Relaxed point defects in Si2ON2 (Cmc21)

Each is one defect in a periodic cell, named by the atoms that it adds and removes. Nearby atoms may have rearranged, and its site needn't be the most stable one. Unless it was free, the lattice is the bulk crystal's, which may come from another functional.

One interstitial Cu atom (CuN32O16Si32, charge -1), loosely relaxed in r2SCAN:
81
Lattice="8.8851 -5.5014 0 -8.8851 -5.5014 0 0 -5.5014 -9.7122" pbc="T T T"
O -0.007 -15.306 -9.492
O -4.461 -12.609 -9.501
O 4.453 -12.616 -9.502
O -0.005 -9.879 -9.487
N -2.495 -14.43 -8.976
N 2.471 -14.421 -8.97
N -6.954 -11.682 -8.975
N -1.994 -11.661 -8.953
N 6.944 -11.686 -8.977
N -2.488 -8.928 -8.978
N 2.477 -8.922 -8.974
N 1.992 -11.652 -8.948
Cu 0.01 -13.467 -8.418
Si -6.026 -9.064 -7.286
Si -2.863 -9.124 -7.305
Si 2.852 -9.119 -7.301
Si 6.014 -9.067 -7.289
Si -1.586 -6.344 -7.297
Si 1.573 -6.34 -7.294
Si -1.339 -11.95 -7.248
Si 1.335 -11.942 -7.244
O -4.454 -9.404 -7.089
O 4.441 -9.4 -7.081
O -0.006 -6.654 -7.065
N -1.941 -10.347 -6.574
N 1.933 -10.344 -6.57
N -2.507 -7.587 -6.554
N 2.493 -7.583 -6.551
N -2.488 -13.086 -6.528
N 2.482 -13.08 -6.526
N -6.94 -10.33 -6.545
N 6.926 -10.335 -6.547
O -0.006 -11.818 -6.185
Si -1.529 -10.195 -4.915
Si 1.527 -10.188 -4.91
Si -6.026 -7.416 -4.872
Si -2.873 -7.448 -4.879
Si 2.866 -7.442 -4.878
Si 6.019 -7.418 -4.875
Si -1.583 -4.681 -4.875
Si 1.571 -4.677 -4.872
O -4.444 -7.12 -4.617
O 4.438 -7.115 -4.624
O -0.006 -4.369 -4.631
O -0.002 -9.745 -4.527
N -1.965 -11.675 -4.105
N 1.962 -11.669 -4.103
N -2.5 -8.954 -4.133
N -6.404 -8.933 -4.111
N 2.494 -8.948 -4.128
N 6.389 -8.938 -4.114
N -1.954 -6.193 -4.121
N 1.948 -6.188 -4.118
Si -2.875 -9.08 -2.465
Si 2.867 -9.076 -2.46
Si -7.312 -6.322 -2.453
Si 7.305 -6.325 -2.454
Si -1.581 -6.333 -2.447
Si 1.571 -6.329 -2.445
Si -2.867 -3.581 -2.445
Si 2.858 -3.579 -2.443
O -0.003 -12.127 -2.193
O -4.451 -9.396 -2.205
O 4.441 -9.394 -2.199
O -0.004 -6.656 -2.203
N -1.965 -10.323 -1.688
N 1.954 -10.32 -1.685
N -6.407 -7.571 -1.688
N -2.502 -7.575 -1.689
N 2.491 -7.571 -1.686
N 6.401 -7.575 -1.69
N -1.95 -4.824 -1.69
N 1.94 -4.821 -1.688
Si -2.877 -7.398 -0.007
Si 2.867 -7.393 -0.005
Si -7.29 -4.68 -0.025
Si -1.587 -4.692 -0.003
Si 1.578 -4.687 -0.001
Si 7.276 -4.683 -0.027
Si -2.862 -1.935 -0.02
Si 2.854 -1.93 -0.018

One interstitial Cu atom (CuN32O16Si32, charge -3), loosely relaxed in r2SCAN:
81
Lattice="8.8851 -5.5014 0 -8.8851 -5.5014 0 0 -5.5014 -9.7122" pbc="T T T"
Si 1.282 -15.558 -9.658
Si -2.88 -12.986 -9.711
Si 2.879 -12.891 -9.694
Si 1.569 -10.121 -9.686
Si 7.474 -10.146 -9.68
Si -2.829 -7.489 -9.696
Si -1.579 -10.293 -9.609
O 4.471 -12.624 -9.487
O -4.44 -12.541 -9.476
O -0.009 -9.845 -9.449
N 2.423 -14.363 -8.954
N -1.782 -11.885 -8.983
N -7.004 -11.645 -8.992
N 6.245 -9.032 -8.989
N 2.495 -8.866 -8.951
N -1.873 -6.259 -8.972
N 2.003 -11.608 -8.92
N -2.535 -9.021 -8.934
Cu -0.068 -14.822 -7.845
Si -1.021 -12.73 -7.555
Si 6.005 -9.123 -7.285
Si -6.075 -9.003 -7.297
Si 2.875 -8.96 -7.271
Si -1.575 -6.376 -7.294
Si 1.471 -6.235 -7.333
Si 1.639 -11.694 -7.234
Si -2.903 -9.142 -7.232
O -4.528 -9.341 -7.073
O 4.425 -9.331 -7.004
O 0.069 -11.708 -6.863
O -0.022 -6.761 -6.913
N -2.418 -13.157 -6.526
N 2.492 -12.994 -6.503
N 6.882 -10.391 -6.503
N -2.103 -10.319 -6.46
N -7.018 -10.237 -6.517
N 2.046 -10.212 -6.472
N -2.566 -7.561 -6.528
N 2.497 -7.447 -6.541
Si -1.604 -10.21 -4.917
Si 2.888 -7.368 -4.864
Si 6.072 -7.422 -4.894
Si 1.556 -10.102 -4.829
Si -2.883 -7.482 -4.842
Si -6.041 -7.374 -4.83
Si -1.628 -4.722 -4.837
Si 1.54 -4.641 -4.84
O 4.477 -7.111 -4.655
O -0.018 -9.826 -4.609
O -4.461 -7.139 -4.565
O -0.045 -4.409 -4.591
N -1.915 -11.72 -4.08
N 1.961 -11.614 -4.075
N -2.491 -8.962 -4.056
N 6.391 -8.957 -4.084
N -6.485 -8.87 -4.085
N 2.472 -8.854 -4.067
N -1.991 -6.217 -4.068
N 1.99 -6.121 -4.078
Si -2.902 -9.157 -2.409
Si 2.869 -9.055 -2.386
Si -1.607 -6.387 -2.396
Si 1.566 -6.303 -2.415
Si 7.287 -6.33 -2.401
Si -7.297 -6.241 -2.39
Si -2.835 -3.615 -2.403
Si 2.815 -3.537 -2.424
O 0.009 -12.068 -2.168
O -4.514 -9.389 -2.241
O 4.459 -9.338 -2.205
O -0.006 -6.642 -2.23
N -2.529 -7.636 -1.674
N -6.413 -7.542 -1.669
N 2.504 -7.518 -1.654
N 1.902 -4.782 -1.657
N -2.169 -10.452 -1.603
N 2.072 -10.324 -1.605
N 6.473 -7.65 -1.644
N -1.983 -4.895 -1.609
O -0.076 -9.471 -0.77
Si 2.86 -1.84 -0.006

One interstitial Cu atom (CuN32O16Si32, charge -2, atomic moments summing to 0.4 μB), loosely relaxed in r2SCAN:
81
Lattice="8.8851 -5.5014 0 -8.8851 -5.5014 0 0 -5.5014 -9.7122" pbc="T T T"
O -0.004 -9.783 -9.598
O -0.006 -15.379 -9.526
O -4.446 -12.619 -9.508
O 4.439 -12.623 -9.506
N -2.497 -14.439 -8.981
N 2.482 -14.435 -8.981
N -6.935 -11.692 -8.975
N -1.945 -11.674 -8.973
N 1.94 -11.67 -8.973
N 6.926 -11.694 -8.975
N -2.497 -8.943 -8.974
N 2.489 -8.94 -8.973
Cu 0 -13.617 -8.283
Si -2.856 -9.128 -7.294
Si 2.846 -9.126 -7.293
Si -6.04 -9.027 -7.287
Si 6.03 -9.029 -7.287
Si -1.591 -6.335 -7.298
Si 1.581 -6.333 -7.298
Si -1.183 -11.9 -7.241
Si 1.174 -11.895 -7.24
O -4.458 -9.369 -7.073
O 4.447 -9.368 -7.07
O -0.005 -6.632 -7.078
N -1.912 -10.328 -6.56
N 1.901 -10.326 -6.558
N -2.498 -7.582 -6.555
N 2.488 -7.579 -6.555
N -2.452 -13.046 -6.547
N 2.443 -13.043 -6.547
N -6.928 -10.325 -6.549
N 6.916 -10.328 -6.549
O -0.007 -11.925 -5.922
Si -1.512 -10.208 -4.907
Si 1.507 -10.203 -4.905
Si -2.875 -7.452 -4.885
Si -6.041 -7.405 -4.901
Si 2.867 -7.449 -4.885
Si 6.032 -7.407 -4.901
Si -1.586 -4.677 -4.881
Si 1.575 -4.675 -4.88
O -4.449 -7.135 -4.646
O 4.441 -7.132 -4.646
O -0.005 -4.391 -4.633
O -0.004 -9.731 -4.474
N -2.008 -11.659 -4.084
N 2.001 -11.656 -4.084
N -2.49 -8.95 -4.133
N -6.414 -8.922 -4.12
N 2.483 -8.946 -4.131
N 6.402 -8.926 -4.119
N -1.969 -6.187 -4.126
N 1.961 -6.185 -4.126
Si -2.871 -9.079 -2.471
Si 2.862 -9.076 -2.469
Si -7.305 -6.324 -2.453
Si -1.586 -6.331 -2.453
Si 1.577 -6.328 -2.453
Si 7.296 -6.326 -2.453
Si -2.865 -3.577 -2.453
Si 2.856 -3.576 -2.454
O -0.004 -12.121 -2.212
O -4.45 -9.388 -2.223
O 4.44 -9.387 -2.22
O -0.005 -6.644 -2.231
N -1.976 -10.328 -1.685
N 1.965 -10.325 -1.685
N -6.41 -7.577 -1.682
N -2.493 -7.58 -1.694
N 2.485 -7.576 -1.693
N 6.402 -7.58 -1.682
N -1.967 -4.828 -1.699
N 1.957 -4.826 -1.699
Si -2.851 -7.394 -0.003
Si 2.842 -7.391 -0.003
Si -7.279 -4.692 -0.027
Si -1.573 -4.697 -0.008
Si 1.565 -4.694 -0.008
Si 7.268 -4.694 -0.027
Si -2.876 -1.95 -0.013
Si 2.868 -1.947 -0.014

One interstitial Cu atom (CuN32O16Si32, charge +2, atomic moments summing to 0.8 μB), relaxed in r2SCAN:
81
Lattice="8.8851 -5.5014 0 -8.8851 -5.5014 0 0 -5.5014 -9.7122" pbc="T T T"
Cu -0.004 -12.872 -9.602
O 0.005 -15.157 -9.52
O 0.002 -9.803 -9.472
O -4.444 -12.545 -9.438
O 4.449 -12.541 -9.442
N -2.496 -14.435 -8.959
N 2.508 -14.437 -8.96
N -1.775 -11.768 -9.008
N 1.779 -11.77 -9.007
N -6.988 -11.691 -8.967
N 6.994 -11.689 -8.966
N -2.527 -8.953 -8.966
N 2.531 -8.954 -8.966
Si -6.001 -9.093 -7.274
Si -2.873 -9.078 -7.283
Si 2.877 -9.08 -7.283
Si 6.007 -9.092 -7.275
Si -1.559 -6.332 -7.277
Si 1.566 -6.332 -7.277
Si -1.569 -11.843 -7.242
Si 1.573 -11.843 -7.243
O 0.002 -12.202 -7.008
O -4.437 -9.423 -7.036
O 4.442 -9.425 -7.041
O 0.003 -6.658 -7.012
N -2.524 -13.07 -6.54
N 2.527 -13.071 -6.539
N -6.946 -10.319 -6.534
N -1.937 -10.323 -6.549
N 1.941 -10.325 -6.548
N 6.952 -10.318 -6.534
N -2.498 -7.57 -6.54
N 2.504 -7.57 -6.541
Si -1.569 -10.179 -4.863
Si 1.573 -10.179 -4.863
Si -5.992 -7.424 -4.854
Si -2.859 -7.425 -4.864
Si 2.863 -7.426 -4.864
Si 5.996 -7.424 -4.854
Si -1.562 -4.666 -4.858
Si 1.569 -4.665 -4.858
O 0.002 -9.861 -4.626
O -4.424 -7.093 -4.604
O 4.429 -7.096 -4.601
O 0.004 -4.332 -4.603
N -1.95 -11.688 -4.113
N 1.955 -11.688 -4.112
N -6.375 -8.937 -4.109
N -2.491 -8.937 -4.111
N 2.493 -8.936 -4.111
N 6.382 -8.937 -4.109
N -1.914 -6.191 -4.108
N 1.919 -6.192 -4.108
Si -2.869 -9.1 -2.447
Si 2.872 -9.1 -2.447
Si -7.312 -6.344 -2.442
Si -1.581 -6.327 -2.442
Si 1.584 -6.326 -2.441
Si 7.318 -6.343 -2.442
Si -2.877 -3.577 -2.439
Si 2.882 -3.577 -2.438
O 0.002 -12.165 -2.191
O -4.436 -9.408 -2.175
O 4.44 -9.404 -2.177
O 0.001 -6.689 -2.072
N -1.938 -10.329 -1.683
N 1.943 -10.33 -1.683
N -6.379 -7.574 -1.673
N -2.481 -7.586 -1.67
N 2.482 -7.586 -1.668
N 6.386 -7.574 -1.673
N -1.947 -4.825 -1.679
N 1.95 -4.825 -1.679
Si -2.907 -7.441 -0.014
Si 2.911 -7.442 -0.012
Si -7.299 -4.678 -0.017
Si 7.309 -4.677 -0.018
Si -1.561 -4.638 -0.023
Si 1.565 -4.639 -0.022
Si -2.859 -1.914 -0.003
Si 2.864 -1.916 -0.003

One interstitial Cu atom (CuN64O32Si64, charge +1), loosely relaxed in r2SCAN:
161
Lattice="-8.8851 0 9.7122 8.8851 0 9.7122 -8.8851 11.0029 0" pbc="T T T"
N -6.381 7.569 0.758
Si -2.887 1.937 2.421
Si -1.574 4.671 2.422
Si -5.999 7.419 2.429
Si -7.317 10.142 2.419
Cu 0 1.599 2.463
O -4.429 7.087 2.678
O -8.885 9.781 2.674
N -1.826 0.733 3.155
N 1.826 0.732 3.155
N -2.512 3.436 3.182
N -6.938 6.188 3.182
N -6.359 8.948 3.181
Si -1.573 0.832 4.894
Si 1.573 0.832 4.894
Si -6.021 3.58 4.855
Si -2.881 3.585 4.862
Si -7.314 6.332 4.854
Si -1.568 6.325 4.862
Si -11.77 9.075 4.862
Si -6 9.075 4.862
O -4.449 3.909 5.106
O -8.885 6.664 5.098
O -4.433 9.407 5.11
O 0 1.159 5.169
N -6.387 2.068 5.609
N -2.519 2.066 5.609
N 2.519 2.066 5.609
N -6.949 4.82 5.608
N -1.942 4.813 5.612
N -6.382 7.57 5.61
N -2.5 7.563 5.61
N -10.837 10.32 5.604
N -6.934 10.32 5.604
Si -6.02 1.925 7.28
Si -2.88 1.92 7.293
Si 2.88 1.92 7.293
Si -7.316 4.676 7.282
Si -1.572 4.671 7.288
Si 1.571 4.67 7.288
Si -11.757 7.423 7.285
Si -6.013 7.423 7.285
Si -2.87 7.419 7.285
Si -10.46 10.171 7.285
Si -7.31 10.171 7.285
Si -1.569 10.168 7.282
O -4.451 1.59 7.537
O 4.451 1.59 7.537
O -8.885 4.347 7.534
O 0 4.34 7.531
O -4.442 7.096 7.531
O -8.885 9.849 7.513
N -6.959 0.686 8.037
N -1.944 0.68 8.036
N 1.945 0.68 8.036
N -6.384 3.435 8.035
N -2.503 3.43 8.04
N 2.503 3.43 8.04
N -10.826 6.185 8.037
N -6.944 6.185 8.037
N -1.941 6.181 8.041
N 1.941 6.181 8.041
N -11.386 8.934 8.039
N -6.384 8.935 8.039
N -2.501 8.934 8.038
Si -7.294 0.825 9.705
Si -1.572 0.828 9.712
Si 1.572 0.828 9.712
Si 7.294 0.825 9.705
Si -11.761 3.591 9.703
Si -6.009 3.591 9.703
Si -2.868 3.578 9.715
Si 2.868 3.578 9.715
Si -10.456 6.333 9.709
Si -7.313 6.333 9.709
Si -1.571 6.329 9.715
Si 1.571 6.328 9.715
Si -14.893 9.073 9.709
Si -11.754 9.08 9.714
Si -6.016 9.081 9.714
Si -2.876 9.073 9.709
O -8.885 1.188 10.027
O 0 1.16 9.954
O -4.441 3.906 9.963
O 4.442 3.907 9.962
O -8.885 6.653 9.961
O 0 6.657 9.963
O -13.327 9.41 9.962
O -4.443 9.41 9.962
N -6.38 2.073 10.463
N -2.509 2.063 10.469
N 2.51 2.063 10.469
N 6.38 2.073 10.463
N -10.825 4.819 10.464
N -6.945 4.819 10.464
N -1.941 4.817 10.468
N 1.941 4.817 10.468
N -11.384 7.569 10.466
N -6.386 7.569 10.466
N -2.504 7.569 10.471
N -15.83 10.32 10.465
N -10.825 10.32 10.465
N -6.945 10.32 10.465
N -1.94 10.321 10.465
Si -5.998 1.937 12.133
Si -2.871 1.914 12.144
Si 2.871 1.914 12.144
Si -7.31 4.671 12.134
Si -1.573 4.674 12.142
Si 1.573 4.674 12.142
Si -11.743 7.42 12.141
Si -6.027 7.42 12.141
Si -2.886 7.419 12.141
Si -1.568 10.142 12.131
Si -10.456 10.171 12.138
Si -7.315 10.171 12.138
O -4.451 1.558 12.404
O 4.451 1.558 12.404
O -8.885 4.244 12.362
O 0 4.352 12.394
O -4.456 7.088 12.391
O -8.885 9.849 12.385
N -1.943 0.677 12.895
N 1.943 0.677 12.895
N -6.373 3.436 12.894
N -2.509 3.431 12.891
N 2.51 3.431 12.891
N -10.8 6.178 12.892
N -6.969 6.179 12.892
N -1.947 6.188 12.894
N -11.379 8.929 12.896
N -6.391 8.93 12.896
N -2.526 8.948 12.894
Si -1.57 0.826 14.567
Si 1.57 0.826 14.567
Si -6.004 3.584 14.574
Si -2.864 3.58 14.568
Si -7.316 6.325 14.574
Si -1.571 6.332 14.566
Si -11.747 9.076 14.57
Si -6.023 9.076 14.57
O 0 1.156 14.813
O -4.436 3.909 14.818
O -8.885 6.648 14.829
O -4.451 9.408 14.822
N -2.498 2.068 15.321
N -6.943 4.812 15.324
N -1.936 4.82 15.32
N -6.385 7.563 15.323
N -2.503 7.57 15.322
N -10.822 10.318 15.324
N -6.949 10.318 15.324
Si -2.866 1.925 16.992
Si -1.569 4.676 16.994
Si -6.015 7.419 16.997
Si -7.317 10.168 16.994
O -4.443 7.097 17.244
O -8.885 9.842 17.255
N -1.927 0.686 17.749
N -2.501 3.435 17.747
N -6.384 8.934 17.751

One interstitial Cu atom (CuN64O32Si64, atomic moments summing to 0.5 μB), relaxed in r2SCAN:
161
Lattice="-8.8851 0 9.7122 8.8851 0 9.7122 -8.8851 11.0029 0" pbc="T T T"
N -6.38 7.567 0.751
Si -2.878 1.917 2.433
Si -6.018 7.424 2.426
Si -7.31 10.172 2.424
Si -1.579 4.683 2.457
O -4.446 7.101 2.675
O -8.885 9.847 2.664
N -1.944 0.681 3.183
N 1.945 0.68 3.183
N -2.496 3.428 3.187
N -6.947 6.186 3.176
N -6.389 8.931 3.185
Si -6.004 3.579 4.849
Si -7.309 6.333 4.849
Si -1.571 0.826 4.855
Si 1.571 0.825 4.855
Si -2.862 3.575 4.862
Si -1.573 6.335 4.867
Si -11.753 9.082 4.856
Si -6.017 9.082 4.856
O 0 1.152 5.101
O -4.433 3.898 5.097
O -8.885 6.646 5.094
O -4.445 9.407 5.103
N -6.385 2.071 5.606
N -2.494 2.066 5.615
N 2.495 2.066 5.614
N -6.909 4.833 5.598
N -1.938 4.819 5.614
N -6.389 7.574 5.611
N -2.502 7.574 5.616
N -10.827 10.322 5.613
N -6.943 10.321 5.613
Si -6.012 1.921 7.279
Si -2.871 1.919 7.286
Si 2.871 1.919 7.286
Si -7.296 4.678 7.26
Si -1.573 4.672 7.289
Si 1.573 4.672 7.289
Si -11.751 7.426 7.283
Si -6.019 7.426 7.284
Si -2.874 7.425 7.288
Si -10.456 10.177 7.285
Si -7.314 10.177 7.285
Si -1.572 10.176 7.288
O -8.885 4.355 7.391
O -4.443 1.583 7.526
O 4.442 1.582 7.526
O 0 4.347 7.537
O -4.447 7.098 7.532
O -8.885 9.851 7.53
N -6.952 0.69 8.041
N -1.941 0.682 8.042
N 1.941 0.682 8.042
N -2.506 3.432 8.04
N 2.506 3.432 8.04
N -6.351 3.45 8.014
N -10.82 6.183 8.041
N -6.95 6.183 8.041
N -1.945 6.184 8.04
N 1.945 6.184 8.04
N -11.376 8.932 8.041
N -6.394 8.933 8.041
N -2.505 8.937 8.04
Si -7.307 0.814 9.72
Si -1.571 0.83 9.715
Si 1.572 0.83 9.715
Si 7.307 0.814 9.72
Si -11.743 3.565 9.704
Cu -8.886 3.609 9.73
Si -6.027 3.565 9.705
Si -2.883 3.578 9.714
Si 2.883 3.579 9.714
Si -10.456 6.342 9.714
Si -7.314 6.341 9.714
Si -1.574 6.328 9.714
Si 1.574 6.328 9.713
Si -14.887 9.076 9.713
Si -11.746 9.081 9.713
Si -6.024 9.081 9.713
Si -2.883 9.077 9.713
O 0 1.16 9.962
O -4.455 3.904 9.963
O 4.455 3.905 9.963
O 0 6.647 9.959
O -8.885 6.68 9.97
O -13.315 9.4 9.955
O -4.455 9.4 9.955
O -8.885 0.993 10.053
N -6.362 2.05 10.468
N -2.505 2.067 10.467
N 2.506 2.067 10.467
N 6.362 2.05 10.468
N -10.827 4.826 10.484
N -6.943 4.826 10.485
N -1.95 4.818 10.463
N 1.95 4.817 10.464
N -11.385 7.57 10.472
N -6.385 7.571 10.472
N -2.505 7.568 10.463
N -15.79 10.315 10.475
N -10.821 10.32 10.469
N -6.949 10.32 10.469
N -1.98 10.315 10.474
Si -6.007 1.917 12.145
Si -2.868 1.923 12.142
Si 2.868 1.923 12.142
Si -1.573 4.674 12.135
Si 1.573 4.674 12.135
Si -11.761 7.429 12.146
Si -6.009 7.429 12.146
Si -2.867 7.425 12.138
Si -10.455 10.176 12.143
Si -7.315 10.176 12.144
Si -1.575 10.173 12.137
Si -7.306 4.683 12.17
O -4.437 1.598 12.402
O 4.437 1.598 12.403
O 0 4.348 12.376
O -8.885 4.398 12.448
O -4.439 7.102 12.387
O -8.885 9.844 12.391
N -1.938 0.684 12.894
N 1.938 0.684 12.894
N -6.388 3.428 12.899
N -2.5 3.435 12.891
N 2.5 3.435 12.891
N -10.84 6.192 12.909
N -6.93 6.191 12.909
N -1.938 6.186 12.888
N -11.387 8.938 12.898
N -6.383 8.939 12.898
N -2.497 8.931 12.897
Si -1.571 0.83 14.568
Si 1.571 0.83 14.568
Si -6.022 3.575 14.575
Si -2.881 3.579 14.561
Si -7.312 6.335 14.58
Si -1.575 6.333 14.561
Si -11.757 9.084 14.572
Si -6.013 9.084 14.573
O 0 1.155 14.815
O -4.452 3.899 14.81
O -8.885 6.661 14.821
O -4.44 9.407 14.816
N -2.5 2.071 15.318
N -6.947 4.818 15.327
N -1.976 4.833 15.309
N -6.382 7.574 15.328
N -2.496 7.574 15.323
N -10.83 10.324 15.326
N -6.941 10.324 15.326
Si -2.873 1.921 16.991
Si -1.589 4.679 16.972
Si -6.011 7.425 17
Si -7.313 10.176 17
O -4.437 7.098 17.244
O -8.885 9.844 17.241
N -2.535 3.45 17.725
N -1.933 0.69 17.753
N -6.379 8.937 17.752
